Relaxed structures from a DFT study of gaseous H3PO3; name: phosphonic acid

They can include metastable forms and fragments. An ion may have rearranged or come apart. Learned potentials proposed many of the starting structures.

The neutral form of the molecule with SMILES O[PH](O)=O (3 H, 3 O and 1 P atoms, singlet), relaxed in ωB97X-D3(BJ):
7
pbc="F F F"
O 0.746 -0.574 1.122
P 0.095 0.363 0.014
O -1.331 -0.297 -0.279
O 0.889 0.613 -1.189
H 1.332 -1.242 0.746
H -0.226 1.461 0.814
H -1.506 -0.324 -1.227

The cation of the molecule with SMILES O[PH](O)=O (3 H, 3 O and 1 P atoms, charge +1, doublet), relaxed in ωB97X-D3(BJ):
7
pbc="F F F"
O 0.873 -0.513 0.988
P 0.018 0.412 0.103
O -1.36 -0.073 -0.38
O 0.872 0.713 -1.198
H 1.331 -1.302 0.655
H -0.255 1.51 0.902
H -1.48 -0.747 -1.07

The neutral form of the molecule with SMILES [O][PH](=O)O (2 H, 3 O and 1 P atoms, doublet), relaxed in ωB97X-D3(BJ):
6
pbc="F F F"
O -1.101 -1.148 -0.326
P -0.356 0.136 -0.03
O -0.289 0.771 -1.401
O 1.049 -0.073 0.664
H -0.963 0.934 0.938
H 1.66 -0.62 0.154

The anion of the molecule with SMILES [O][PH](=O)O (2 H, 3 O and 1 P atoms, charge -1, singlet), relaxed in ωB97X-D3(BJ):
6
pbc="F F F"
O -1.438 -1.066 0.06
P -0.435 0.026 -0.041
O -0.199 0.838 -1.276
O 1.049 -0.576 0.4
H -0.651 0.92 1.044
H 1.674 -0.141 -0.187

The neutral form of the molecule with SMILES O=[PH]O (2 H, 2 O and 1 P atoms, doublet), relaxed in ωB97X-D3(BJ):
5
pbc="F F F"
O -0.984 1.291 0.053
P -0.498 -0.042 -0.362
O 1.012 -0.428 0.061
H -1.152 -1.137 0.268
H 1.623 0.316 -0.02

The cation of the molecule with SMILES O=[PH]O (2 H, 2 O and 1 P atoms, charge +1, singlet), relaxed in ωB97X-D3(BJ):
5
pbc="F F F"
O -1.028 1.34 -0.004
P -0.472 0.023 0.019
O 0.984 -0.416 -0.03
H -1.216 -1.159 0.097
H 1.732 0.211 -0.082

The anion of the molecule with SMILES O=[PH]O (2 H, 2 O and 1 P atoms, charge -1, singlet), relaxed in ωB97X-D3(BJ):
5
pbc="F F F"
O -1.017 1.165 -0.134
P -0.581 -0.243 -0.541
O 1.122 -0.256 -0.357
H -0.825 -1.044 0.682
H 1.302 0.378 0.349
